Relaxed surfaces of OsNi15Co4Pt20 (I4/m)

Miller indices refer to the conventional cell with roughly a = 12.0 Å, c = 7.1 Å. A slab's termination, or an adsorbate's site, needn't be the most stable one. Unless it was free, the lattice is the bulk crystal's, which may come from another functional.

A (121) slab (8 Co, 30 Ni, 2 Os and 40 Pt atoms, net moment 62.9 μB), relaxed in r2SCAN with the first 40 atoms held:
80
Lattice="9.3148 0 0 4.1761 13.1552 0 0 0 20.9403" pbc="T T F"
Co 7.529 2.416 5.947
Co 7.162 12.933 5.939
Pt 5.234 1.048 5.994
Ni 0.6 1.09 5.969
Pt 2.852 2.355 5.987
Ni 5.122 3.745 5.981
Pt 9.785 3.676 5.991
Os 2.797 5.047 5.999
Pt 7.417 5.001 6
Pt 5.074 6.329 5.968
Ni 9.778 6.325 5.978
Pt 2.68 7.659 5.972
Co 7.375 7.681 5.978
Pt 9.623 8.938 6.001
Ni 4.979 8.996 5.993
Pt 7.238 10.25 5.997
Co 11.92 10.33 5.987
Pt 4.856 11.57 6.006
Ni 9.533 11.617 5.99
Pt 11.785 12.895 6.006
Ni 3.793 1.185 8.129
Pt 8.428 1.224 8.108
Ni 1.392 2.515 8.131
Pt 6.049 2.515 8.131
Ni 8.306 3.845 8.132
Ni 5.957 5.149 8.137
Ni 3.561 6.442 8.099
Pt 8.241 6.46 8.142
Pt 5.866 7.772 8.121
Ni 10.508 7.782 8.132
Pt 3.48 9.093 8.131
Ni 8.138 9.093 8.131
Ni 5.767 10.404 8.129
Pt 10.409 10.414 8.14
Pt 8.034 11.726 8.119
Ni 10.318 13.036 8.125
Pt 5.678 13.053 8.103
Pt 3.671 3.806 8.154
Pt 10.597 5.132 8.158
Ni 12.714 11.743 8.163
Pt 2.295 1.311 10.24
Pt 9.218 2.629 10.245
Ni 6.946 1.274 10.298
Ni 2.176 3.929 10.335
Pt 6.83 3.914 10.266
Pt 4.455 5.221 10.263
Co 9.109 5.24 10.346
Pt 11.384 6.548 10.261
Ni 6.726 6.557 10.303
Co 4.346 7.855 10.313
Pt 9.007 7.877 10.261
Pt 6.625 9.186 10.258
Ni 11.298 9.174 10.312
Pt 4.258 10.482 10.262
Co 8.889 10.501 10.328
Ni 6.501 11.832 10.304
Pt 11.178 11.812 10.259
Os 4.18 13.141 10.344
Pt 8.822 13.118 10.254
Co 4.576 2.605 10.353
Ni 3.141 0.021 12.432
Ni 0.741 1.334 12.409
Ni 7.662 2.681 12.429
Ni 5.308 3.969 12.411
Pt 9.984 4.01 12.45
Ni 2.93 5.288 12.427
Pt 7.601 5.334 12.442
Pt 5.226 6.637 12.434
Ni 9.869 6.601 12.401
Ni 7.482 7.922 12.421
Pt 2.848 7.955 12.434
Ni 5.113 9.215 12.401
Pt 9.776 9.273 12.44
Ni 12.037 10.538 12.436
Ni 9.646 11.859 12.409
Pt 7.781 0.069 12.479
Pt 5.414 1.368 12.455
Pt 3.047 2.689 12.451
Pt 7.403 10.571 12.454
Pt 5.036 11.886 12.486

A (121) slab with N added as an adsorbate (8 Co, 1 N, 30 Ni, 2 Os and 40 Pt atoms, net moment 62 μB), relaxed in r2SCAN with the first 40 atoms held:
81
Lattice="9.3148 0 0 4.1761 13.1552 0 0 0 20.9403" pbc="T T F"
Ni 3.17 0.073 5.98
Pt 7.814 0.123 5.958
Ni 0.765 1.383 6.019
Pt 5.446 1.43 5.984
Pt 3.078 2.749 5.991
Ni 7.693 2.73 5.984
Ni 5.337 4.021 6.008
Pt 10.015 4.07 5.994
Ni 2.958 5.343 5.991
Pt 7.634 5.388 5.986
Pt 5.256 6.691 5.999
Ni 9.897 6.659 6.011
Pt 2.883 8.014 6.013
Ni 7.512 7.973 5.993
Ni 5.146 9.266 6.011
Pt 9.813 9.337 6.006
Pt 7.435 10.631 5.994
Ni 12.068 10.592 5.969
Pt 5.068 11.945 5.96
Ni 9.672 11.919 6.006
Os 0 0 8.141
Pt 4.657 0 8.141
Ni 6.972 1.294 8.144
Co 4.588 2.635 8.119
Ni 2.194 3.96 8.119
Pt 6.854 3.952 8.136
Pt 4.469 5.249 8.144
Co 9.105 5.287 8.123
Pt 2.088 6.578 8.141
Ni 6.745 6.578 8.141
Pt 9.021 7.906 8.138
Pt 6.637 9.203 8.146
Pt 4.262 10.494 8.13
Pt 11.187 11.82 8.126
Ni 6.519 11.861 8.138
Pt 2.304 1.335 8.156
Pt 9.229 2.661 8.151
Co 4.386 7.868 8.159
Ni 11.297 9.195 8.163
Co 8.903 10.521 8.162
Ni 3.801 1.232 10.294
Pt 8.451 1.252 10.308
Ni 1.419 2.568 10.306
Pt 6.064 2.568 10.284
Pt 3.684 3.886 10.292
Ni 8.339 3.877 10.288
Ni 5.97 5.182 10.29
Pt 10.65 5.187 10.287
Ni 3.596 6.494 10.267
Pt 8.267 6.498 10.281
Pt 5.88 7.797 10.286
Ni 10.53 7.805 10.299
Pt 3.498 9.121 10.286
Ni 8.155 9.124 10.288
Ni 5.778 10.421 10.314
Pt 10.434 10.44 10.28
Pt 8.053 11.757 10.284
Ni 12.718 11.759 10.273
Pt 5.688 13.089 10.308
Ni 10.329 13.068 10.308
Ni 0.612 1.114 12.446
Pt 5.257 1.083 12.419
Pt 2.864 2.371 12.422
Pt 9.79 3.697 12.421
Ni 5.161 3.762 12.446
Pt 7.434 5.036 12.414
Pt 5.074 6.348 12.423
Ni 9.771 6.365 12.449
Pt 2.697 7.666 12.421
Co 7.384 7.705 12.444
Ni 4.996 9.02 12.422
Pt 9.639 8.969 12.415
Pt 7.257 10.285 12.422
Co 11.935 10.35 12.437
Pt 4.875 11.602 12.42
Ni 9.547 11.646 12.424
Pt 11.802 12.927 12.418
Co 7.544 2.445 12.465
Co 7.182 12.96 12.462
Os 2.797 5.051 12.919
N 2.752 4.973 14.553

A (121) slab with N added as an adsorbate (8 Co, 1 N, 30 Ni, 2 Os and 40 Pt atoms, net moment 60.9 μB), relaxed in r2SCAN with the first 40 atoms held:
81
Lattice="9.3148 0 0 4.1761 13.1552 0 0 0 20.9403" pbc="T T F"
Ni 3.17 0.073 5.98
Pt 7.814 0.123 5.958
Ni 0.765 1.383 6.019
Pt 5.446 1.43 5.984
Pt 3.078 2.749 5.991
Ni 7.693 2.73 5.984
Ni 5.337 4.021 6.008
Pt 10.015 4.07 5.994
Ni 2.958 5.343 5.991
Pt 7.634 5.388 5.986
Pt 5.256 6.691 5.999
Ni 9.897 6.659 6.011
Pt 2.883 8.014 6.013
Ni 7.512 7.973 5.993
Ni 5.146 9.266 6.011
Pt 9.813 9.337 6.006
Pt 7.435 10.631 5.994
Ni 12.068 10.592 5.969
Pt 5.068 11.945 5.96
Ni 9.672 11.919 6.006
Os 0 0 8.141
Pt 4.657 0 8.141
Ni 6.972 1.294 8.144
Co 4.588 2.635 8.119
Ni 2.194 3.96 8.119
Pt 6.854 3.952 8.136
Pt 4.469 5.249 8.144
Co 9.105 5.287 8.123
Pt 2.088 6.578 8.141
Ni 6.745 6.578 8.141
Pt 9.021 7.906 8.138
Pt 6.637 9.203 8.146
Pt 4.262 10.494 8.13
Pt 11.187 11.82 8.126
Ni 6.519 11.861 8.138
Pt 2.304 1.335 8.156
Pt 9.229 2.661 8.151
Co 4.386 7.868 8.159
Ni 11.297 9.195 8.163
Co 8.903 10.521 8.162
Ni 3.801 1.227 10.304
Pt 8.458 1.263 10.311
Ni 1.435 2.553 10.311
Pt 6.076 2.588 10.291
Pt 3.695 3.848 10.262
Ni 8.341 3.893 10.277
Ni 5.978 5.196 10.297
Pt 10.638 5.198 10.268
Ni 3.599 6.495 10.305
Pt 8.302 6.529 10.319
Pt 5.874 7.794 10.288
Ni 10.542 7.812 10.318
Pt 3.484 9.109 10.294
Ni 8.146 9.135 10.292
Ni 5.778 10.422 10.314
Pt 10.434 10.423 10.275
Pt 8.063 11.768 10.287
Ni 12.716 11.76 10.272
Pt 5.688 13.08 10.301
Ni 10.324 13.083 10.313
Pt 5.243 1.099 12.436
Pt 2.875 2.427 12.448
Pt 9.763 3.663 12.399
Pt 7.432 5.027 12.424
Pt 5.114 6.375 12.436
Co 7.396 7.728 12.45
Ni 5.012 9.044 12.434
Pt 9.604 9.051 12.443
Pt 7.244 10.323 12.429
Co 11.93 10.4 12.437
Pt 4.872 11.626 12.415
Ni 9.538 11.677 12.43
Pt 11.793 12.952 12.422
Ni 0.624 1.113 12.451
Co 7.528 2.444 12.495
Ni 5.126 3.793 12.452
Os 2.809 5.069 12.524
Ni 9.726 6.394 12.548
Co 7.179 12.985 12.467
Pt 2.733 7.84 12.553
N 11.258 6.224 13.571

A (121) slab with N added as an adsorbate (8 Co, 1 N, 30 Ni, 2 Os and 40 Pt atoms, net moment 61.1 μB), relaxed in r2SCAN with the first 40 atoms held:
81
Lattice="9.3148 0 0 4.1761 13.1552 0 0 0 20.9403" pbc="T T F"
Ni 3.17 0.073 5.98
Pt 7.814 0.123 5.958
Ni 0.765 1.383 6.019
Pt 5.446 1.43 5.984
Pt 3.078 2.749 5.991
Ni 7.693 2.73 5.984
Ni 5.337 4.021 6.008
Pt 10.015 4.07 5.994
Ni 2.958 5.343 5.991
Pt 7.634 5.388 5.986
Pt 5.256 6.691 5.999
Ni 9.897 6.659 6.011
Pt 2.883 8.014 6.013
Ni 7.512 7.973 5.993
Ni 5.146 9.266 6.011
Pt 9.813 9.337 6.006
Pt 7.435 10.631 5.994
Ni 12.068 10.592 5.969
Pt 5.068 11.945 5.96
Ni 9.672 11.919 6.006
Os 0 0 8.141
Pt 4.657 0 8.141
Ni 6.972 1.294 8.144
Co 4.588 2.635 8.119
Ni 2.194 3.96 8.119
Pt 6.854 3.952 8.136
Pt 4.469 5.249 8.144
Co 9.105 5.287 8.123
Pt 2.088 6.578 8.141
Ni 6.745 6.578 8.141
Pt 9.021 7.906 8.138
Pt 6.637 9.203 8.146
Pt 4.262 10.494 8.13
Pt 11.187 11.82 8.126
Ni 6.519 11.861 8.138
Pt 2.304 1.335 8.156
Pt 9.229 2.661 8.151
Co 4.386 7.868 8.159
Ni 11.297 9.195 8.163
Co 8.903 10.521 8.162
Pt 10.614 5.157 10.238
Ni 3.802 1.218 10.294
Pt 8.445 1.249 10.307
Ni 1.385 2.563 10.344
Pt 6.066 2.57 10.287
Pt 3.673 3.841 10.264
Ni 8.339 3.872 10.309
Ni 5.956 5.189 10.299
Ni 3.59 6.483 10.305
Pt 8.284 6.501 10.305
Pt 5.882 7.793 10.293
Ni 10.532 7.802 10.307
Pt 3.499 9.12 10.275
Ni 8.157 9.123 10.288
Ni 5.783 10.424 10.314
Pt 10.436 10.444 10.279
Pt 8.057 11.759 10.286
Ni 12.718 11.762 10.271
Pt 5.69 13.096 10.311
Ni 10.332 13.068 10.309
Pt 5.253 1.072 12.425
Pt 2.883 2.35 12.426
Pt 7.385 5.039 12.423
Co 7.401 7.718 12.45
Pt 2.718 7.763 12.427
Ni 5.003 9.032 12.431
Pt 9.64 8.998 12.425
Pt 7.254 10.282 12.425
Co 11.937 10.376 12.446
Pt 4.878 11.605 12.423
Ni 9.546 11.647 12.432
Pt 11.8 12.923 12.423
Ni 0.619 1.092 12.46
Co 7.518 2.427 12.467
Pt 9.721 3.641 12.509
Ni 5.128 3.778 12.451
Os 2.864 5.077 12.478
Pt 5.081 6.377 12.47
Ni 9.749 6.384 12.531
Co 7.178 12.941 12.49
N 10.718 5.165 13.506

A (121) slab with O added as an adsorbate (8 Co, 30 Ni, 1 O, 2 Os and 40 Pt atoms, net moment 62.1 μB), relaxed in r2SCAN with the first 40 atoms held:
81
Lattice="9.3148 0 0 4.1761 13.1552 0 0 0 20.9403" pbc="T T F"
Ni 3.17 0.073 5.98
Pt 7.814 0.123 5.958
Ni 0.765 1.383 6.019
Pt 5.446 1.43 5.984
Pt 3.078 2.749 5.991
Ni 7.693 2.73 5.984
Ni 5.337 4.021 6.008
Pt 10.015 4.07 5.994
Ni 2.958 5.343 5.991
Pt 7.634 5.388 5.986
Pt 5.256 6.691 5.999
Ni 9.897 6.659 6.011
Pt 2.883 8.014 6.013
Ni 7.512 7.973 5.993
Ni 5.146 9.266 6.011
Pt 9.813 9.337 6.006
Pt 7.435 10.631 5.994
Ni 12.068 10.592 5.969
Pt 5.068 11.945 5.96
Ni 9.672 11.919 6.006
Os 0 0 8.141
Pt 4.657 0 8.141
Ni 6.972 1.294 8.144
Co 4.588 2.635 8.119
Ni 2.194 3.96 8.119
Pt 6.854 3.952 8.136
Pt 4.469 5.249 8.144
Co 9.105 5.287 8.123
Pt 2.088 6.578 8.141
Ni 6.745 6.578 8.141
Pt 9.021 7.906 8.138
Pt 6.637 9.203 8.146
Pt 4.262 10.494 8.13
Pt 11.187 11.82 8.126
Ni 6.519 11.861 8.138
Pt 2.304 1.335 8.156
Pt 9.229 2.661 8.151
Co 4.386 7.868 8.159
Ni 11.297 9.195 8.163
Co 8.903 10.521 8.162
Ni 3.605 6.514 10.245
Ni 3.803 1.236 10.287
Pt 8.449 1.252 10.308
Ni 1.42 2.571 10.298
Pt 6.058 2.569 10.279
Pt 3.686 3.918 10.331
Ni 8.342 3.882 10.282
Ni 5.982 5.181 10.282
Pt 10.676 5.207 10.327
Pt 8.272 6.495 10.275
Pt 5.883 7.794 10.284
Ni 10.523 7.817 10.291
Pt 3.498 9.123 10.284
Ni 8.154 9.124 10.29
Ni 5.777 10.42 10.314
Pt 10.433 10.441 10.28
Pt 8.052 11.757 10.284
Ni 12.717 11.759 10.272
Pt 5.684 13.088 10.308
Ni 10.329 13.068 10.305
Pt 5.26 1.08 12.417
Pt 2.858 2.349 12.407
Ni 5.193 3.741 12.445
Pt 9.775 3.679 12.405
Pt 7.435 5.042 12.417
Pt 5.066 6.335 12.409
Pt 2.691 7.656 12.409
Co 7.383 7.701 12.44
Ni 4.996 9.013 12.425
Pt 9.637 8.974 12.419
Pt 7.254 10.282 12.42
Co 11.931 10.345 12.434
Pt 4.87 11.595 12.419
Ni 9.543 11.644 12.424
Pt 11.8 12.921 12.416
Ni 0.607 1.105 12.452
Co 7.542 2.443 12.466
Ni 9.739 6.378 12.451
Co 7.18 12.957 12.464
Os 2.813 5.082 12.849
O 2.667 4.816 14.502

A (121) slab with O added as an adsorbate (8 Co, 30 Ni, 1 O, 2 Os and 40 Pt atoms, net moment 61.4 μB), relaxed in r2SCAN with the first 40 atoms held:
81
Lattice="9.3148 0 0 4.1761 13.1552 0 0 0 20.9403" pbc="T T F"
Ni 3.17 0.073 5.98
Pt 7.814 0.123 5.958
Ni 0.765 1.383 6.019
Pt 5.446 1.43 5.984
Pt 3.078 2.749 5.991
Ni 7.693 2.73 5.984
Ni 5.337 4.021 6.008
Pt 10.015 4.07 5.994
Ni 2.958 5.343 5.991
Pt 7.634 5.388 5.986
Pt 5.256 6.691 5.999
Ni 9.897 6.659 6.011
Pt 2.883 8.014 6.013
Ni 7.512 7.973 5.993
Ni 5.146 9.266 6.011
Pt 9.813 9.337 6.006
Pt 7.435 10.631 5.994
Ni 12.068 10.592 5.969
Pt 5.068 11.945 5.96
Ni 9.672 11.919 6.006
Os 0 0 8.141
Pt 4.657 0 8.141
Ni 6.972 1.294 8.144
Co 4.588 2.635 8.119
Ni 2.194 3.96 8.119
Pt 6.854 3.952 8.136
Pt 4.469 5.249 8.144
Co 9.105 5.287 8.123
Pt 2.088 6.578 8.141
Ni 6.745 6.578 8.141
Pt 9.021 7.906 8.138
Pt 6.637 9.203 8.146
Pt 4.262 10.494 8.13
Pt 11.187 11.82 8.126
Ni 6.519 11.861 8.138
Pt 2.304 1.335 8.156
Pt 9.229 2.661 8.151
Co 4.386 7.868 8.159
Ni 11.297 9.195 8.163
Co 8.903 10.521 8.162
Ni 3.819 1.232 10.285
Pt 8.435 1.254 10.303
Ni 1.41 2.569 10.302
Pt 6.076 2.611 10.326
Pt 3.703 3.875 10.273
Ni 8.345 3.873 10.301
Ni 5.974 5.193 10.306
Pt 10.621 5.186 10.268
Ni 3.593 6.497 10.312
Pt 8.252 6.486 10.276
Pt 5.882 7.782 10.298
Ni 10.528 7.811 10.303
Pt 3.512 9.124 10.287
Ni 8.161 9.125 10.288
Ni 5.784 10.433 10.31
Pt 10.44 10.437 10.281
Pt 8.063 11.768 10.284
Ni 12.723 11.763 10.271
Pt 5.691 13.11 10.317
Ni 10.34 13.075 10.304
Pt 5.265 1.077 12.422
Pt 2.858 2.325 12.401
Pt 9.855 3.729 12.445
Pt 7.507 5.048 12.441
Pt 2.703 7.722 12.438
Co 7.418 7.734 12.435
Pt 9.65 8.979 12.422
Ni 5.003 9.054 12.433
Pt 7.267 10.294 12.42
Co 11.955 10.371 12.447
Pt 4.888 11.619 12.422
Ni 9.554 11.653 12.426
Pt 11.808 12.929 12.416
Ni 0.6 1.13 12.455
Co 7.567 2.456 12.476
Ni 5.165 3.761 12.482
Os 2.801 5.072 12.51
Ni 9.844 6.347 12.455
Pt 5.173 6.472 12.505
Co 7.192 12.942 12.492
O 4.234 4.931 13.7

A (121) slab (8 Co, 30 Ni, 2 Os and 40 Pt atoms, net moment 63.3 μB), relaxed in r2SCAN with the first 40 atoms held:
80
Lattice="9.3148 0 0 4.1761 13.1552 0 0 0 20.9403" pbc="T T F"
Ni 3.17 0.073 5.98
Pt 7.814 0.123 5.958
Ni 0.765 1.383 6.019
Pt 5.446 1.43 5.984
Pt 3.078 2.749 5.991
Ni 7.693 2.73 5.984
Ni 5.337 4.021 6.008
Pt 10.015 4.07 5.994
Ni 2.958 5.343 5.991
Pt 7.634 5.388 5.986
Pt 5.256 6.691 5.999
Ni 9.897 6.659 6.011
Pt 2.883 8.014 6.013
Ni 7.512 7.973 5.993
Ni 5.146 9.266 6.011
Pt 9.813 9.337 6.006
Pt 7.435 10.631 5.994
Ni 12.068 10.592 5.969
Pt 5.068 11.945 5.96
Ni 9.672 11.919 6.006
Os 0 0 8.141
Pt 4.657 0 8.141
Ni 6.972 1.294 8.144
Co 4.588 2.635 8.119
Ni 2.194 3.96 8.119
Pt 6.854 3.952 8.136
Pt 4.469 5.249 8.144
Co 9.105 5.287 8.123
Pt 2.088 6.578 8.141
Ni 6.745 6.578 8.141
Pt 9.021 7.906 8.138
Pt 6.637 9.203 8.146
Pt 4.262 10.494 8.13
Pt 11.187 11.82 8.126
Ni 6.519 11.861 8.138
Pt 2.304 1.335 8.156
Pt 9.229 2.661 8.151
Co 4.386 7.868 8.159
Ni 11.297 9.195 8.163
Co 8.903 10.521 8.162
Ni 3.804 1.231 10.3
Pt 8.452 1.251 10.307
Ni 1.417 2.561 10.324
Pt 6.08 2.568 10.287
Pt 3.702 3.85 10.271
Ni 8.339 3.88 10.297
Ni 5.973 5.189 10.311
Pt 10.615 5.193 10.272
Ni 3.595 6.49 10.326
Pt 8.259 6.504 10.28
Pt 5.879 7.8 10.29
Ni 10.53 7.817 10.308
Pt 3.503 9.124 10.29
Ni 8.156 9.129 10.296
Ni 5.783 10.427 10.319
Pt 10.435 10.439 10.282
Pt 8.057 11.766 10.29
Ni 12.72 11.76 10.278
Pt 5.689 13.09 10.309
Ni 10.331 13.071 10.317
Pt 5.266 1.105 12.429
Pt 2.886 2.41 12.448
Pt 9.817 3.73 12.446
Ni 5.151 3.793 12.448
Os 2.826 5.102 12.423
Pt 7.448 5.05 12.433
Co 7.397 7.731 12.441
Ni 5.008 9.045 12.428
Pt 9.647 8.984 12.43
Pt 7.269 10.307 12.428
Co 11.948 10.373 12.438
Pt 4.884 11.622 12.424
Ni 9.56 11.668 12.425
Pt 11.813 12.944 12.424
Ni 0.63 1.141 12.45
Co 7.564 2.46 12.468
Pt 5.103 6.378 12.467
Ni 9.807 6.37 12.454
Pt 2.709 7.71 12.464
Co 7.189 12.985 12.468
